Relaxed surfaces of SrSc2O4 (Cmcm)

Miller indices refer to the conventional cell with roughly a = 3.2 Å, b = 10.2 Å, c = 10.6 Å. A slab's termination, or an adsorbate's site, needn't be the most stable one. Unless it was free, the lattice is the bulk crystal's, which may come from another functional.

A (130) slab (40 O, 20 Sc and 10 Sr atoms), relaxed in r2SCAN:
70
Lattice="7.0731 0 0 0 10.5997 0 0 0 26.3633" pbc="T T F"
Sr 2.971 2.65 7.673
O 5.402 2.65 7.671
O 0.953 1.057 8.064
O 0.953 4.243 8.064
Sc 5.967 0.831 8.374
Sc 5.967 4.469 8.374
O 3.812 0.085 8.622
O 3.812 5.214 8.622
Sc 1.707 5.958 8.813
Sc 1.707 9.941 8.813
O 2.358 7.95 8.905
O 6.717 6.36 9.005
Sr 4.826 7.95 8.974
O 6.717 9.539 9.005
Sr 0.889 2.65 10.08
O 3.279 2.65 10.086
O 5.899 1.15 10.366
O 5.899 4.149 10.366
Sc 3.828 0.754 10.599
Sc 3.828 4.546 10.599
O 1.716 5.342 10.824
O 1.716 10.558 10.824
Sc 6.638 6.073 11.061
Sc 6.638 9.826 11.061
O 4.622 6.418 11.317
O 4.622 9.481 11.317
O 0.193 7.95 11.523
Sr 2.626 7.95 11.513
Sr 5.763 2.65 12.432
O 1.138 2.65 12.479
O 3.733 1.114 12.715
O 3.733 4.186 12.715
Sc 1.693 0.745 12.974
Sc 1.693 4.555 12.974
O 6.643 0 13.182
O 6.643 5.3 13.182
Sc 4.521 6.045 13.389
Sc 4.521 9.855 13.389
O 2.481 6.414 13.649
O 2.481 9.486 13.649
Sr 0.451 7.95 13.931
O 5.076 7.95 13.884
O 6.021 2.65 14.841
Sr 3.587 2.65 14.85
O 1.592 1.118 15.047
O 1.592 4.181 15.047
Sc 6.649 0.774 15.303
Sc 6.649 4.526 15.303
O 4.498 0.042 15.539
O 4.498 5.258 15.539
Sc 2.386 6.054 15.764
Sc 2.386 9.846 15.764
O 0.315 6.45 15.997
O 0.315 9.449 15.997
O 2.934 7.95 16.277
Sr 5.324 7.95 16.284
O 6.57 1.06 17.359
Sr 1.387 2.65 17.389
O 6.57 4.239 17.359
O 3.856 2.65 17.459
Sc 4.507 0.658 17.551
Sc 4.507 4.642 17.551
O 2.401 5.385 17.741
O 2.401 10.514 17.741
Sc 0.247 6.131 17.99
Sc 0.247 9.768 17.99
O 5.261 6.357 18.299
O 5.261 9.543 18.299
O 0.811 7.95 18.692
Sr 3.243 7.95 18.69

A (110) slab (32 O, 16 Sc and 8 Sr atoms), relaxed in r2SCAN:
56
Lattice="5.4601 0 0 0 10.5997 0 0 0 27.1742" pbc="T T F"
O 0.831 2.65 7.482
Sc 1.077 0.779 8.223
Sc 1.077 4.521 8.223
O 2.089 6.191 8.171
O 2.089 9.708 8.171
Sr 3.889 2.65 8.711
Sr 0.619 7.95 8.944
O 4.885 0.237 9.181
O 4.885 5.063 9.181
O 2.115 1.192 9.854
O 2.115 4.108 9.854
Sc 3.111 6.026 9.911
Sc 3.111 9.873 9.911
O 3.886 7.95 10.042
O 5.101 2.65 10.755
Sc 0.317 0.751 11.109
Sc 0.317 4.549 11.109
O 1.423 6.39 11.183
O 1.423 9.51 11.183
Sr 2.905 2.65 11.819
O 4.055 0.014 12.103
O 4.055 5.285 12.103
Sr 5.171 7.95 12.216
O 1.223 1.119 12.921
O 1.223 4.181 12.921
Sc 2.28 6.05 13.069
Sc 2.28 9.85 13.069
O 2.984 7.95 13.297
O 4.234 2.65 13.877
Sc 4.938 0.75 14.105
Sc 4.938 4.55 14.105
O 0.534 6.419 14.253
O 0.534 9.48 14.253
Sr 2.046 2.65 14.958
O 3.162 5.314 15.071
O 3.162 10.585 15.071
Sr 4.313 7.95 15.355
O 0.335 1.09 15.991
O 0.335 4.21 15.991
Sc 1.44 6.05 16.065
Sc 1.44 9.849 16.065
O 2.117 7.95 16.419
O 3.331 2.65 17.132
Sc 4.107 0.726 17.263
Sc 4.107 4.574 17.263
O 5.103 6.492 17.32
O 5.103 9.408 17.32
O 2.333 5.537 17.993
O 2.333 10.363 17.993
Sr 1.138 2.65 18.23
Sr 3.328 7.95 18.464
O 5.129 0.891 19.003
O 5.129 4.409 19.003
Sc 0.68 6.079 18.951
Sc 0.68 9.821 18.951
O 0.927 7.95 19.692

A (131) slab (40 O, 20 Sc and 10 Sr atoms), relaxed in r2SCAN with the first 27 atoms held:
70
Lattice="7.0731 0 0 2.1437 10.8566 0 0 0 26.6845" pbc="T T F"
O 6.643 3.397 11.383
Sc 4.529 4.08 11.762
O 2.471 4.371 12.107
Sr 3.639 0.472 12.336
O 3.742 9.76 12.285
O 6.069 0.458 12.4
O 6.643 8.572 12.53
Sc 8.758 9.35 12.475
Sc 4.529 7.793 12.585
O 5.074 5.829 12.659
Sr 7.504 5.814 12.724
O 2.471 7.383 12.774
O 1.599 1.915 12.952
Sc 6.614 2.207 13.297
O 4.5 2.889 13.676
Sc 2.385 3.572 14.054
O 7.401 3.863 14.4
O 8.672 9.252 14.577
Sr 3.639 10.821 14.628
O 6.069 10.807 14.692
O 4.5 8.064 14.822
Sc 6.614 8.842 14.767
Sc 2.385 7.285 14.877
O 2.93 5.321 14.952
Sr 5.36 5.307 15.016
O 7.401 6.875 15.067
O 6.528 1.408 15.244
Sr 0.844 1.506 7.707
O 3.268 1.551 7.699
O 8.036 10.794 7.753
O 2.49 7.142 7.913
Sr 4.763 7.161 8.001
Sc 6.001 10.488 8.016
Sc 8.802 8.915 8.13
O 3.898 9.709 8.093
O 6.743 8.483 8.216
O 5.891 2.979 8.429
Sc 3.843 3.148 8.772
O 1.65 3.785 9.242
Sc 6.704 4.421 9.577
O 4.601 4.893 9.74
O 5.925 10.324 10.038
O 1.163 0.978 10.077
Sr 5.852 0.983 10.064
Sr 2.551 6.275 10.207
O 8.775 9.082 10.248
Sc 3.85 9.878 10.172
O 7.196 6.311 10.256
Sc 6.669 8.288 10.304
O 4.637 7.895 10.452
O 3.792 2.406 10.659
Sc 1.717 2.702 11.002
Sc 4.522 1.674 15.519
O 2.366 2.343 15.973
Sc 7.365 3.117 16.384
O 5.262 3.388 16.702
O 6.551 8.736 16.815
Sc 4.502 8.295 16.94
O 2.402 7.567 16.981
Sc 7.304 6.777 17.073
Sr 8.542 10.203 17.083
O 3.924 10.269 17.236
O 7.837 4.866 17.275
O 5.253 6.471 17.342
O 4.456 0.855 17.438
Sr 3.168 4.918 17.497
Sc 2.342 1.332 17.812
O 7.33 1.84 18.048
Sc 5.235 2.353 18.379
O 3.383 2.768 18.892
